Relaxed point defects in BiAl2S4 (P4/nnc)

Each is one defect in a periodic cell, named by the atoms that it adds and removes. Nearby atoms may have rearranged, and its site needn't be the most stable one. Unless it was free, the lattice is the bulk crystal's, which may come from another functional.

Bi in place of one Al atom (Al15Bi9S32, charge -1, atomic moments summing to 0.7 μB), loosely relaxed in r2SCAN:
56
Lattice="7.6211 7.6211 0 -7.6211 7.6211 0 0 0 11.9434" pbc="T T T"
Al -0.035 11.497 0.071
S 1.218 2.631 1.399
S -1.157 5.066 1.469
S 2.579 6.479 1.474
S 4.962 8.9 1.475
S 1.182 10.273 1.546
Bi -0.011 0.091 1.61
S -1.19 12.709 1.583
Bi 0.02 7.767 1.687
S -5.232 6.458 1.815
S -2.559 9.015 1.806
Al 0.034 3.798 2.928
Al 3.8 7.662 2.963
Al -3.893 7.746 3.071
Al -0.009 11.468 3.065
Bi -3.831 3.842 4.342
S -1.18 2.559 4.366
S 1.276 4.939 4.431
Bi -3.746 11.431 4.415
S -2.688 6.433 4.477
S 4.999 6.44 4.458
S 2.615 8.852 4.487
S -5.067 8.95 4.563
S -1.178 10.259 4.583
S 1.234 12.605 4.558
Al 0.09 3.656 5.87
Al -3.882 7.631 5.957
Al 3.812 7.63 5.967
Al 0.034 11.437 6.067
S -1.161 4.901 7.23
S -5.183 6.389 7.304
S 4.986 8.862 7.449
S 1.27 2.598 7.49
Bi -3.777 3.853 7.513
S 2.666 6.387 7.467
S -2.661 8.783 7.457
S -1.207 12.638 7.523
S 1.226 10.247 7.554
Bi -3.792 11.416 7.563
Al -3.882 7.422 8.806
Al -0.022 3.866 8.882
Al 3.802 7.662 8.972
Al 0.01 11.457 9.026
S -2.708 5.761 9.704
S -1.145 2.594 10.399
S 1.105 5.134 10.383
Bi -7.577 7.636 10.408
S -4.858 8.608 10.446
S 2.586 8.861 10.43
S 5.051 6.499 10.471
Bi -0.257 7.697 10.502
S -1.252 10.323 10.523
S 1.191 12.676 10.528
Al 0.004 3.861 11.873
Bi -3.275 7.091 11.918
Al 3.78 7.697 11.925

Bi in place of one Al atom (Al15Bi9S32, charge -3, atomic moments summing to 0.7 μB), loosely relaxed in r2SCAN:
56
Lattice="7.6211 7.6211 0 -7.6211 7.6211 0 0 0 11.9434" pbc="T T T"
Al -0.039 11.555 0.086
S 1.357 2.605 1.392
S 2.54 6.525 1.433
S -1.158 4.849 1.528
S 4.936 8.922 1.5
S 1.174 10.333 1.544
Bi 0.074 0.084 1.603
Bi -0.146 7.766 1.639
S -1.204 12.748 1.604
S -5.275 6.457 1.806
S -2.632 9.167 1.832
Al 0.102 3.683 2.927
Al 3.761 7.665 2.931
Al -3.926 7.76 2.989
Al -0.002 11.494 3.057
Bi -3.81 3.832 4.302
S -1.14 2.506 4.403
S 1.287 4.915 4.422
S -2.694 6.446 4.411
S 4.964 6.424 4.428
Bi -3.748 11.393 4.429
S 2.613 8.847 4.505
S -5.059 8.932 4.575
S -1.164 10.272 4.592
S 1.249 12.583 4.574
Al 0.082 3.677 5.878
Al -3.867 7.596 5.947
Al 3.827 7.612 5.963
Al 0.036 11.441 6.084
S -1.184 4.907 7.24
S -5.192 6.343 7.253
S 5.047 8.823 7.415
S 1.263 2.643 7.496
Bi -3.788 3.816 7.529
S 2.701 6.385 7.49
S -2.685 8.7 7.507
S -1.21 12.661 7.514
S 1.179 10.24 7.59
Bi -3.8 11.378 7.586
Al -0.039 3.899 8.918
Al -3.947 7.319 8.863
Al 3.868 7.675 8.995
Al -0.007 11.506 9.05
S -2.967 5.535 9.738
S -4.988 8.638 10.334
S -1.102 2.565 10.412
S 1.069 5.158 10.407
Bi -7.49 7.662 10.37
S 2.801 9.037 10.38
S 4.999 6.448 10.5
Bi -0.31 7.878 10.549
S -1.333 10.454 10.538
S 1.212 12.674 10.533
Al 0.058 3.816 11.9
Bi -2.959 7.143 11.851
Al 3.784 7.753 11.905

Bi in place of one Al atom (Al15Bi9S32, charge -5, atomic moments summing to 0.6 μB), loosely relaxed in r2SCAN:
56
Lattice="7.6211 7.6211 0 -7.6211 7.6211 0 0 0 11.9434" pbc="T T T"
Al 0.121 3.63 0.037
Al 3.702 7.549 0.051
Al -3.913 7.845 0.058
S -5.19 6.38 1.15
S -2.787 9.35 1.209
S -1.279 4.526 1.448
S 2.565 6.252 1.44
S -1.162 12.676 1.372
S 1.377 2.482 1.522
Bi -7.525 7.538 1.492
S 4.87 8.754 1.527
S 1.322 10.356 1.474
Bi -0.898 7.604 1.664
Al 0.062 11.498 2.896
Al 0.018 3.603 2.968
Al 3.621 7.498 2.967
Bi -3.294 6.485 3.434
Bi 3.862 11.278 4.307
Bi 3.746 3.755 4.439
S 1.153 4.925 4.425
S 2.201 8.445 4.414
S -1.224 10.375 4.377
S 1.239 12.681 4.415
S -1.17 2.475 4.543
S 5.019 6.557 4.488
S -4.893 9.024 4.709
S -1.525 7.101 5.273
Al 3.619 7.617 5.88
Al -0.018 11.528 5.861
Al 0.022 3.754 5.965
Al -3.426 7.9 5.977
S -4.795 6.541 7.301
S 1.211 10.313 7.318
Bi -3.778 3.933 7.418
S 4.843 8.842 7.394
S -1.191 12.69 7.42
S 1.281 2.626 7.481
S -1.178 4.869 7.534
S 2.475 6.47 7.483
Bi 3.783 3.958 7.587
S -2.625 9.129 7.729
Al 3.699 7.676 8.943
Al 0.028 11.433 8.855
Al 0.051 3.724 9.007
Al -3.865 7.722 8.962
Bi 7.561 7.568 10.292
S 1.233 12.662 10.301
S 4.939 6.453 10.397
S -5.19 8.861 10.382
S -1.084 10.277 10.416
S -1.147 2.489 10.458
S 1.158 4.969 10.496
S -2.715 6.573 10.49
Bi -0.104 7.671 10.479
S 2.556 8.817 10.486
Al 0.153 11.458 11.908

Bi in place of one S atom (Al16Bi9S31, charge +1), loosely relaxed in r2SCAN:
56
Lattice="7.6211 7.6211 0 -7.6211 7.6211 0 0 0 11.9434" pbc="T T T"
Al 3.876 7.623 0.036
Al -0.556 3.756 0.067
S -4.985 6.347 1.397
Bi -7.487 7.673 1.434
S -2.544 8.741 1.402
S -1.189 12.616 1.446
Bi 1.868 2.737 1.463
S 2.65 6.458 1.54
S 5.104 8.824 1.508
S 1.167 10.158 1.497
S -1.454 5.056 1.618
Bi 0.03 7.66 1.599
Al -3.777 7.554 2.885
Al 3.878 7.657 3.013
Al -0.032 11.43 2.965
Al -0.065 4.038 3.076
S -5.058 8.895 4.216
Bi -3.804 3.811 4.411
Bi 3.829 3.974 4.437
S 1.222 12.597 4.443
S -1.174 2.695 4.52
S -2.674 6.436 4.485
S 5.033 6.437 4.545
S 2.647 8.86 4.48
S -1.281 10.279 4.458
S 1.183 5.17 4.594
Al -3.939 7.673 5.874
Al -0.001 11.423 5.941
Al 0.015 3.877 6.049
Al 3.776 7.643 6.015
S -2.7 8.885 7.328
S -5.05 6.428 7.397
S 1.25 10.215 7.4
S 1.226 2.618 7.497
Bi -3.817 3.835 7.532
S 2.613 6.426 7.534
S 4.983 8.875 7.475
S -1.21 12.581 7.471
Bi 3.807 3.835 7.572
S -1.188 4.998 7.591
Al -3.787 7.618 8.854
Al 0.035 11.363 8.908
Al -0.032 3.689 9.049
Al 3.835 7.649 8.991
S -2.538 6.418 10.336
Bi 0.007 15.148 10.301
S -1.419 2.49 10.396
Bi 0.088 7.576 10.428
S -5.004 8.747 10.388
S -1.092 10.065 10.406
S 1.164 12.614 10.421
S 5.046 6.412 10.459
S 2.614 8.805 10.51
S 1.104 4.707 10.798
Al -3.764 7.538 11.848
Al -0.009 11.381 11.93

Bi in place of one S atom (Al16Bi9S31, charge +3), loosely relaxed in r2SCAN:
56
Lattice="7.6211 7.6211 0 -7.6211 7.6211 0 0 0 11.9434" pbc="T T T"
Al 0.059 11.475 0.027
Al -3.835 7.493 0.118
Bi 2.384 3.884 0.695
S 2.525 6.453 1.457
S 5.041 8.719 1.509
S 1.211 10.225 1.5
S -1.354 5.129 1.622
S -5.037 6.326 1.593
Bi -0.137 7.782 1.61
S -2.694 8.825 1.552
S -1.135 12.685 1.563
Bi -0.048 15.069 1.64
Al 0.166 3.958 2.866
Al -3.831 7.542 3.095
Al 3.877 7.554 3.056
Al 0.088 11.406 3.079
S -1.018 2.606 4.281
Bi -3.716 3.752 4.371
Bi -3.765 11.346 4.441
S 1.324 5.038 4.491
S 5.034 6.305 4.496
S -5.013 8.794 4.54
S 2.65 8.774 4.47
S -1.163 10.184 4.496
S 1.319 12.56 4.547
S -2.607 6.357 4.553
Al 0.095 3.74 5.905
Al 3.805 7.531 5.974
Al -3.816 7.561 6.042
Al 0.054 11.363 6.006
S -1.155 4.916 7.415
S 5.038 8.758 7.424
S -1.207 12.596 7.445
S 1.266 2.523 7.466
S -4.983 6.312 7.529
S 2.622 6.328 7.495
S -2.609 8.775 7.545
S 1.25 10.196 7.526
Bi 3.901 11.332 7.524
Bi -3.764 11.389 7.614
Al -0.049 3.624 8.889
Al 3.83 7.583 8.921
Al 0.031 11.458 8.93
Al -3.824 7.545 8.973
S -1.462 2.647 10.372
Bi 0.098 7.885 10.41
S 2.649 8.843 10.446
Bi -0.041 15.137 10.432
S 5.008 6.358 10.453
S -1.164 10.265 10.491
S 1.182 12.719 10.461
S 0.938 4.991 10.595
S -2.524 6.364 10.566
S -5.017 8.688 10.562
Al -1.176 4.575 11.436
Al 3.856 7.619 11.906

Bi in place of one S atom (Al16Bi9S31, charge +5), loosely relaxed in r2SCAN:
56
Lattice="7.6211 7.6211 0 -7.6211 7.6211 0 0 0 11.9434" pbc="T T T"
Bi -0.141 7.849 1.418
S 5.018 8.701 1.416
S -2.667 8.863 1.383
S 1.184 10.276 1.404
S -1.479 5.269 1.456
S -5.041 6.366 1.49
S 2.574 6.382 1.539
S -1.149 12.759 1.464
Bi -0.033 15.136 1.501
Bi 2.285 3.908 2.4
Al -3.769 7.571 2.908
Al 0.052 11.476 2.944
Al 3.914 7.56 3.007
Al -0.981 4.796 3.555
S -1.197 2.723 4.346
S 1.094 5.195 4.424
S -2.57 6.331 4.404
S 5.149 6.316 4.438
S -4.866 8.821 4.442
S -1.229 10.172 4.353
S 2.642 8.647 4.531
Bi 3.632 11.153 4.459
S 1.217 12.541 4.534
Bi -3.49 11.39 4.784
Al 0.111 3.643 5.962
Al 3.943 7.455 5.995
Al -3.743 7.601 5.986
Al 0.029 11.257 5.963
S -1.165 4.892 7.341
S -4.904 6.287 7.381
S 5.082 8.727 7.444
S -1.267 12.495 7.413
S 1.445 2.626 7.473
S 2.806 6.124 7.472
S -2.581 8.83 7.511
S 1.246 10.127 7.472
Bi 3.913 11.285 7.54
Bi -3.544 11.363 8.382
Al 0.046 3.734 8.868
Al -3.788 7.474 8.897
Al 3.872 7.523 8.915
Al 0.087 11.412 8.902
Bi 0.117 7.711 10.23
S -1.345 2.608 10.286
Bi 0.051 15.166 10.302
S 5.064 6.242 10.386
S -2.516 6.3 10.449
S -4.976 8.68 10.408
S 2.658 8.693 10.438
S -1.229 10.3 10.388
S 1.236 12.695 10.378
S 0.948 5.088 10.504
Al -1.051 4.51 11.363
Al 3.886 7.449 11.873
Al -3.809 7.475 11.923
Al 0.006 11.512 11.862

Bi in place of one S atom (Al16Bi9S31, charge -1), loosely relaxed in r2SCAN:
56
Lattice="7.6211 7.6211 0 -7.6211 7.6211 0 0 0 11.9434" pbc="T T T"
Al 3.845 7.667 0.015
Al -0.114 11.439 0.033
Bi 1.853 2.682 1.416
S -1.22 5.054 1.498
S -5.006 6.352 1.489
S 2.623 6.449 1.475
S -2.554 8.721 1.474
S 5.039 8.864 1.508
S 1.136 10.2 1.478
S -1.328 12.549 1.525
Bi 0.173 0.205 1.592
Bi 0.004 7.618 1.555
Al 0.042 3.892 3.014
Al -3.802 7.565 2.979
Al 3.851 7.623 2.968
Al -0.095 11.396 2.969
Bi 3.727 3.814 4.417
Bi 3.789 11.392 4.375
S -1.227 2.671 4.482
S -2.608 6.343 4.465
S 4.984 6.365 4.475
S -4.964 8.772 4.516
S 2.636 8.813 4.477
S -1.291 10.213 4.496
S 1.179 12.552 4.466
S 1.183 5.126 4.585
Al -0.04 3.858 5.98
Al -3.76 7.561 5.976
Al 3.814 7.586 5.969
Al -0.051 11.398 5.965
S -4.975 6.345 7.45
S 4.999 8.821 7.449
S 1.171 2.648 7.458
Bi 3.778 3.782 7.548
S -1.302 5.015 7.451
S 2.652 6.382 7.49
S -2.598 8.797 7.463
S 1.169 10.232 7.477
Bi 3.777 11.384 7.537
S -1.262 12.603 7.452
Al -0.057 3.848 8.931
Al -3.761 7.539 8.934
Al 3.83 7.623 8.974
Al -0.049 11.441 8.969
S 1.12 5.146 10.346
Bi -0.014 7.665 10.339
Bi 0.018 0.038 10.395
S -1.214 2.632 10.427
S -2.546 6.371 10.442
S -4.975 8.725 10.4
S 2.601 8.822 10.45
S -1.261 10.233 10.441
S 5.058 6.468 10.473
S 1.115 12.651 10.479
Al -0.015 3.903 11.895
Al -3.793 7.538 11.932

Bi in place of one S atom (Al16Bi9S31, charge +2, atomic moments summing to 0.7 μB), loosely relaxed in r2SCAN:
56
Lattice="7.6211 7.6211 0 -7.6211 7.6211 0 0 0 11.9434" pbc="T T T"
Al -3.853 7.452 0.083
Bi 2.747 3.747 1.319
S 2.52 6.442 1.476
Bi -0.106 7.721 1.547
S 5.028 8.723 1.493
S -2.721 8.783 1.517
S 1.184 10.232 1.47
S -1.13 12.728 1.537
S -1.238 5.088 1.65
S -5.06 6.306 1.578
Bi -0.02 15.126 1.592
Al 0.293 3.92 2.921
Al 3.843 7.57 3.035
Al 0.075 11.425 3.045
Al -3.85 7.528 3.071
S -1.013 2.623 4.287
Bi -3.717 3.747 4.376
Bi 3.768 3.773 4.445
S -1.212 10.225 4.44
S 5.007 6.308 4.47
S -2.618 6.357 4.53
S -5.026 8.789 4.518
S 2.647 8.791 4.48
S 1.308 12.544 4.542
S 1.277 5.116 4.591
Al 0.052 3.763 5.926
Al 3.806 7.53 5.972
Al -3.82 7.567 6.021
Al 0.008 11.358 5.987
S -1.244 4.933 7.375
S 5.041 8.758 7.421
S -1.236 12.595 7.435
S 1.231 2.582 7.489
S -4.986 6.293 7.491
S 2.633 6.334 7.503
S -2.624 8.764 7.542
S 1.198 10.19 7.514
Bi 3.868 11.32 7.509
Bi -3.798 11.383 7.692
Al -0.058 3.755 8.892
Al 3.842 7.583 8.927
Al -0.016 11.453 8.933
Al -3.808 7.488 8.961
Bi 0.089 7.783 10.325
S -1.404 2.668 10.375
S 5.028 6.368 10.447
S 2.631 8.809 10.446
S 1.175 12.724 10.43
Bi -0.016 15.191 10.396
S 0.934 5.094 10.474
S -4.991 8.657 10.512
S -1.209 10.295 10.491
S -2.538 6.303 10.566
Al -1.023 4.572 11.453
Al 3.845 7.586 11.907
Al 0.033 11.486 11.935

Bi in place of one S atom (Al16Bi9S31, charge +4, atomic moments summing to 0.7 μB), loosely relaxed in r2SCAN:
56
Lattice="7.6211 7.6211 0 -7.6211 7.6211 0 0 0 11.9434" pbc="T T T"
Bi -0.142 7.856 1.447
S -2.678 8.863 1.413
S -1.497 5.273 1.452
S -5.036 6.36 1.5
S 2.526 6.46 1.508
S 5.018 8.715 1.465
S 1.24 10.263 1.455
S -1.121 12.718 1.506
Bi -0.036 15.109 1.549
Bi 2.147 3.952 2.188
Al -3.755 7.544 2.925
Al 3.881 7.567 3.029
Al 0.104 11.461 2.994
Al -0.953 4.748 3.523
S -1.219 2.687 4.327
S 1.119 5.12 4.391
S -2.538 6.286 4.394
S 5.086 6.325 4.461
S 2.6 8.674 4.53
S -4.821 8.766 4.492
S -1.088 10.148 4.454
Bi 3.643 11.162 4.461
S 1.263 12.61 4.527
Bi -3.445 11.283 4.658
Al 0.077 3.599 5.946
Al -3.669 7.53 6.015
Al 3.874 7.47 6.004
Al 0.084 11.384 6.018
S -1.15 4.895 7.323
S -4.9 6.265 7.402
S 5.065 8.718 7.439
S -1.189 12.594 7.445
S 1.329 2.519 7.459
S 2.694 6.226 7.488
S -2.496 8.714 7.521
S 1.268 10.185 7.506
Bi 3.907 11.283 7.564
Bi -3.673 11.342 7.834
Al 0.027 3.722 8.87
Al -3.782 7.477 8.909
Al 3.869 7.517 8.932
Al 0.058 11.444 8.939
Bi 0.113 7.762 10.244
S -1.392 2.626 10.289
Bi 0.021 15.16 10.344
S 5.069 6.292 10.433
S -4.98 8.673 10.416
S 2.658 8.741 10.433
S -1.161 10.277 10.45
S 1.238 12.718 10.417
S 0.946 5.065 10.495
S -2.512 6.31 10.473
Al -1.058 4.532 11.349
Al -3.819 7.492 11.93
Al 3.895 7.524 11.873
Al 0.064 11.485 11.9

Al in place of one Bi atom (Al17Bi7S32, charge +2), loosely relaxed in r2SCAN:
56
Lattice="7.6211 7.6211 0 -7.6211 7.6211 0 0 0 11.9434" pbc="T T T"
Al -3.91 7.717 0.009
Al 0.007 0.013 1.406
S 0.95 2.262 1.501
S -1.16 4.977 1.519
S 2.645 6.461 1.501
S -5.365 6.699 1.521
S 5.365 8.572 1.518
S -2.631 8.794 1.523
S 1.16 10.272 1.508
S -0.926 13.008 1.515
Bi 0 7.627 1.635
Al -0.046 3.686 3.006
Al 3.937 7.536 3.002
Al -3.928 7.703 3.012
Al 0.055 11.55 3.009
Bi 3.819 11.403 4.11
S 1.207 4.916 4.431
S -2.731 6.372 4.417
S 2.701 8.829 4.405
S -1.196 10.304 4.423
Bi -3.801 11.427 4.448
S -1.283 2.581 4.53
S 1.309 12.623 4.538
S 5.044 6.358 4.561
S -5.03 8.886 4.568
Al -0.015 3.8 5.974
Al -3.827 7.604 5.991
Al 3.806 7.614 5.98
Al 0.022 11.411 5.975
Bi 3.8 11.429 7.235
S 1.219 2.635 7.458
S -1.269 4.985 7.46
S -4.998 6.36 7.489
S 2.627 6.398 7.478
S -2.62 8.816 7.47
S 4.951 8.899 7.464
S 1.262 10.226 7.47
S -1.206 12.59 7.455
Bi -3.801 11.422 7.589
Al -0.018 3.795 8.944
Al 0.027 11.438 8.949
Al -3.8 7.606 8.972
Al 3.79 7.647 8.964
S -1.227 2.503 10.379
S 5.104 6.415 10.365
S -5.087 8.855 10.382
S 1.258 12.728 10.375
S 1.108 4.984 10.507
S -2.64 6.475 10.544
Bi -7.605 7.62 10.473
Bi -0.005 7.628 10.457
S 2.638 8.778 10.538
S -1.122 10.283 10.519
Al -0.088 3.699 11.937
Al 3.925 7.551 11.941
Al 0.093 11.562 11.938

Al in place of one Bi atom (Al17Bi7S32, charge -2), relaxed in r2SCAN:
56
Lattice="7.6211 7.6211 0 -7.6211 7.6211 0 0 0 11.9434" pbc="T T T"
Al 0.053 3.809 0.02
Al -3.819 7.57 0.023
Al 3.822 7.668 0.017
Al -0.04 11.442 0.018
S 1.253 2.647 1.489
S -1.169 5.046 1.49
S -4.989 6.375 1.491
S 2.582 6.451 1.484
S -2.583 8.796 1.486
S 4.99 8.869 1.48
S 1.173 10.202 1.489
S -1.233 12.611 1.488
Bi 0 7.624 1.576
Al 7.62 7.619 1.757
Al 0.041 3.795 2.948
Al -3.826 7.582 2.947
Al 3.835 7.66 2.94
Al -0.037 11.448 2.952
Bi -3.804 3.809 4.37
Bi -3.811 11.429 4.372
S -1.215 2.645 4.466
S 1.228 4.999 4.479
S -2.622 6.392 4.474
S 4.972 6.394 4.46
S -4.967 8.835 4.47
S 2.632 8.845 4.472
S -1.226 10.24 4.479
S 1.221 12.592 4.47
Al 0 3.814 5.957
Al -3.802 7.617 5.96
Al 3.808 7.613 5.955
Al 0.001 11.424 5.959
S 1.225 2.634 7.448
S 4.979 8.841 7.45
Bi 3.81 3.809 7.521
S -1.22 4.988 7.457
S -4.975 6.392 7.457
S 2.632 6.397 7.458
S -2.633 8.84 7.463
S 1.222 10.243 7.453
Bi 3.812 11.429 7.523
S -1.223 12.6 7.452
Al -0.001 3.799 8.964
Al -3.819 7.623 8.973
Al 3.818 7.616 8.967
Al 0.008 11.435 8.962
S 1.194 5.049 10.425
S -2.575 6.424 10.436
Bi -0.001 7.622 10.362
S 2.575 8.814 10.432
S -1.187 10.195 10.432
S -1.164 2.621 10.469
S 5.002 6.445 10.464
Bi -7.62 7.619 10.517
S -5.001 8.793 10.472
S 1.175 12.622 10.46

Al in place of one Bi atom (Al17Bi7S32, charge +1, atomic moments summing to 0.6 μB), relaxed in r2SCAN:
56
Lattice="7.6211 7.6211 0 -7.6211 7.6211 0 0 0 11.9434" pbc="T T T"
Al 0.08 11.559 0
Al 0.001 0.002 1.297
S 0.934 2.236 1.479
S -1.139 4.969 1.523
S 2.651 6.473 1.51
S -5.376 6.682 1.479
S 5.379 8.563 1.48
S -2.647 8.77 1.513
S 1.147 10.28 1.519
S -0.932 13.01 1.486
Bi 0.004 7.624 1.646
Al -0.067 3.651 3.012
Al 3.964 7.549 3.002
Al -3.96 7.688 3.003
Al 0.07 11.587 3.013
S 1.197 4.895 4.426
S -2.723 6.421 4.42
S 2.724 8.809 4.423
S -1.19 10.339 4.427
Bi -3.809 11.426 4.444
Bi 3.813 11.425 4.439
S 5.061 6.343 4.545
S -1.268 2.548 4.556
S -5.056 8.888 4.552
S 1.276 12.684 4.556
Al -0.017 3.783 5.98
Al -3.83 7.631 5.98
Al 3.835 7.594 5.978
Al 0.02 11.453 5.981
S 1.215 2.622 7.487
S -1.226 5.009 7.457
S -4.986 6.4 7.491
S 2.616 6.389 7.466
S -2.611 8.843 7.462
S 4.992 8.832 7.484
S 1.227 10.228 7.461
S -1.216 12.612 7.486
Bi -3.809 11.426 7.561
Bi 3.813 11.425 7.561
Al -0.017 3.828 8.957
Al -3.79 7.635 8.964
Al 3.795 7.603 8.963
Al 0.019 11.415 8.959
Bi 0.003 0.005 9.952
S -1.224 2.524 10.381
S 5.103 6.395 10.384
S -5.094 8.85 10.384
S 1.223 12.728 10.379
S 1.134 4.985 10.521
S -2.634 6.481 10.526
Bi 0.003 7.626 10.461
S 2.643 8.764 10.525
S -1.131 10.264 10.529
Al -0.077 3.694 11.941
Al 3.931 7.548 11.939
Al -3.925 7.697 11.94

Al in place of one Bi atom (Al17Bi7S32, charge -1, atomic moments summing to 0.4 μB), loosely relaxed in r2SCAN:
56
Lattice="7.6211 7.6211 0 -7.6211 7.6211 0 0 0 11.9434" pbc="T T T"
Al -0.016 3.762 0.013
Al -3.863 7.637 0.014
Al 3.866 7.608 0.013
Al 0.021 11.489 0.014
Al 0.003 0.002 1.371
S 1.07 2.443 1.478
S -1.163 5.022 1.51
S -5.182 6.547 1.479
S 2.605 6.453 1.503
S 5.182 8.7 1.476
S -2.604 8.791 1.504
S 1.168 10.225 1.507
S -1.063 12.806 1.484
Bi 0.003 7.624 1.595
Al -0.012 3.725 2.971
Al -3.894 7.634 2.965
Al 3.9 7.608 2.963
Al 0.014 11.515 2.973
S 1.214 4.954 4.447
S -2.669 6.405 4.441
S 2.672 8.827 4.444
S -1.208 10.281 4.448
Bi -3.809 11.427 4.391
Bi 3.813 11.426 4.402
S -1.241 2.609 4.513
S 5.007 6.372 4.505
S -5.002 8.862 4.513
S 1.248 12.625 4.514
Al -0.005 3.81 5.968
Al -3.807 7.62 5.97
Al 3.812 7.608 5.967
Al 0.009 11.426 5.969
S 1.222 2.642 7.462
S -1.223 5.005 7.458
S -4.968 6.393 7.471
S 2.622 6.392 7.464
S -2.616 8.839 7.462
S 4.974 8.838 7.465
S 1.225 10.231 7.459
Bi -3.809 11.426 7.549
Bi 3.814 11.426 7.541
S -1.221 12.592 7.464
Al -0.009 3.813 8.962
Al -3.806 7.631 8.972
Al 3.808 7.609 8.97
Al 0.015 11.425 8.963
Bi 0.002 0.002 10.417
S -1.21 2.598 10.428
S 5.03 6.409 10.431
Bi 0.002 7.623 10.428
S -5.023 8.836 10.432
S 1.212 12.65 10.424
S 1.166 5.023 10.472
S -2.597 6.452 10.48
S 2.603 8.792 10.478
S -1.161 10.222 10.479

Al in place of one S atom (Al17Bi8S31, charge +1), loosely relaxed in r2SCAN:
56
Lattice="7.6211 7.6211 0 -7.6211 7.6211 0 0 0 11.9434" pbc="T T T"
Al 0.029 4.352 0.015
Al 3.819 7.626 0
Al -3.738 7.505 0.115
Al -0.18 11.342 0.088
Al 1.037 2.089 0.41
S -1.304 5.208 1.535
S 2.572 6.475 1.486
S 5.107 8.762 1.454
S 1.224 10.239 1.496
S -4.958 6.306 1.568
Bi 0.053 7.784 1.604
S -2.61 8.801 1.562
S -1.499 12.282 1.588
Bi 0.05 15.085 1.629
Al 0.009 3.936 2.858
Al 3.875 7.614 2.967
Al -0.077 11.337 3.02
Al -3.793 7.568 3.053
S -1.137 2.643 4.321
S 1.293 4.976 4.382
S 2.686 8.852 4.449
Bi -3.706 11.404 4.395
Bi 3.796 11.444 4.38
S 5.042 6.391 4.473
S -5.008 8.846 4.471
S 1.206 12.558 4.468
S -2.638 6.397 4.592
S -1.199 10.136 4.585
Al 0.059 3.782 5.892
Al 3.863 7.638 5.947
Al -3.873 7.643 6.027
Al 0.03 11.396 6.005
S 1.296 2.643 7.437
S -1.185 4.917 7.44
S 2.628 6.439 7.412
Bi 3.838 3.875 7.521
S -2.681 8.884 7.513
S 5.027 8.866 7.473
S 1.243 10.212 7.502
S -1.17 12.632 7.476
Bi -3.794 3.804 7.553
S -5.034 6.435 7.562
Al 0.124 3.846 8.943
Al 3.795 7.642 8.926
Al -3.826 7.669 9.006
Al -0.018 11.387 8.962
S 1.259 5.256 10.345
S 4.949 6.355 10.428
S -2.568 6.47 10.442
Bi 0.02 7.784 10.352
S 2.641 8.862 10.45
S -1.296 10.219 10.422
Bi -0.111 14.882 10.442
S 1.133 12.539 10.557
S -0.821 2.646 10.662
S -5.048 8.805 10.703

Al in place of one S atom (Al17Bi8S31, charge +3), loosely relaxed in r2SCAN:
56
Lattice="7.6211 7.6211 0 -7.6211 7.6211 0 0 0 11.9434" pbc="T T T"
Al -3.875 7.697 0.048
S 2.462 6.465 1.43
S 4.874 8.84 1.439
S 1.196 10.259 1.435
Bi 0.138 7.694 1.464
S -1.075 4.925 1.604
Bi 7.184 7.523 1.591
S -2.966 9.13 1.59
S -1.241 12.628 1.554
S -5.176 6.799 1.674
Al -5.383 9.306 2.28
Al 0.234 3.572 2.898
Al 3.682 7.635 2.974
Al 0.073 11.417 3.04
Al -3.565 7.532 3.138
S -1.098 2.457 4.371
S 1.327 4.868 4.396
S 4.978 6.419 4.377
Bi 3.882 11.303 4.386
S -2.415 6.324 4.53
S 2.569 8.839 4.502
S -1.138 10.216 4.508
Bi -3.664 11.492 4.494
S 1.334 12.586 4.487
S -4.876 8.803 4.564
Al 0.077 3.683 5.879
Al 3.808 7.577 5.941
Al 0.078 11.429 5.995
Al -3.609 7.474 6.071
S -1.191 4.932 7.287
S 1.289 2.572 7.447
S 2.632 6.329 7.421
S 5.059 8.747 7.4
S -1.195 12.669 7.415
S -4.901 6.293 7.476
S 1.242 10.264 7.53
Bi 3.918 11.313 7.507
S -2.544 8.763 7.564
Bi -3.751 11.432 7.586
Al -0.008 3.781 8.823
Al 3.822 7.581 8.881
Al -0.001 11.518 8.942
Al -3.806 7.539 8.985
Bi 0.096 7.807 10.23
S -1.433 2.709 10.259
S 2.597 8.858 10.339
S 0.938 5.134 10.395
S 4.971 6.397 10.449
Bi 7.501 7.621 10.404
S -5.046 8.76 10.437
S -1.22 10.308 10.442
S 1.125 12.797 10.484
S -2.561 6.404 10.666
Al -0.983 4.559 11.388
Al 3.714 7.63 11.854
Al -0.034 11.495 11.921

Al in place of one S atom (Al17Bi8S31, charge -1), loosely relaxed in r2SCAN:
56
Lattice="7.6211 7.6211 0 -7.6211 7.6211 0 0 0 11.9434" pbc="T T T"
Al -0.118 11.388 0.037
S -0.81 4.916 1.445
Al 1.897 2.438 1.502
S -5.087 6.255 1.482
S 2.57 6.556 1.457
Bi 0.13 7.521 1.51
Bi -7.443 7.77 1.544
S 5.031 8.921 1.499
S -3.468 9.216 1.523
S 1.169 10.17 1.476
S -1.436 12.366 1.518
Al -4.135 7.618 3.03
Al 3.88 7.692 2.977
Al -0.125 11.32 2.963
Al 0.397 3.817 3.063
S -2.689 6.459 4.345
S -1.145 2.738 4.447
Bi -3.775 3.799 4.351
Bi 3.659 3.788 4.425
S 4.979 6.349 4.423
S 1.168 12.494 4.444
S 2.688 8.856 4.496
S -1.309 10.148 4.503
S 1.251 5.213 4.664
S -5.166 8.76 4.676
Al -0.026 3.908 5.991
Al -3.79 7.558 5.991
Al 3.871 7.581 5.956
Al -0.057 11.346 5.951
S 1.175 2.66 7.439
S 5.056 8.805 7.448
S -1.252 12.564 7.447
S -1.292 5.039 7.484
S -4.937 6.298 7.484
S 2.681 6.398 7.46
S -2.611 8.784 7.475
S 1.189 10.208 7.466
Bi 3.804 11.364 7.508
Bi 3.774 3.778 7.568
Al -0.001 3.866 8.934
Al -3.758 7.536 8.967
Al 3.834 7.629 8.953
Al -0.034 11.404 8.964
S 1.297 5.174 10.233
Bi 0.02 7.647 10.33
S -5.092 8.748 10.308
Bi 7.575 7.655 10.389
S 2.592 8.886 10.391
S -1.239 10.164 10.433
S -1.034 2.661 10.502
S 4.998 6.484 10.503
S 1.091 12.619 10.487
S -2.584 6.489 10.605
Al 0.509 3.785 11.854
Al -4.046 7.616 11.937
Al 3.837 7.791 11.923
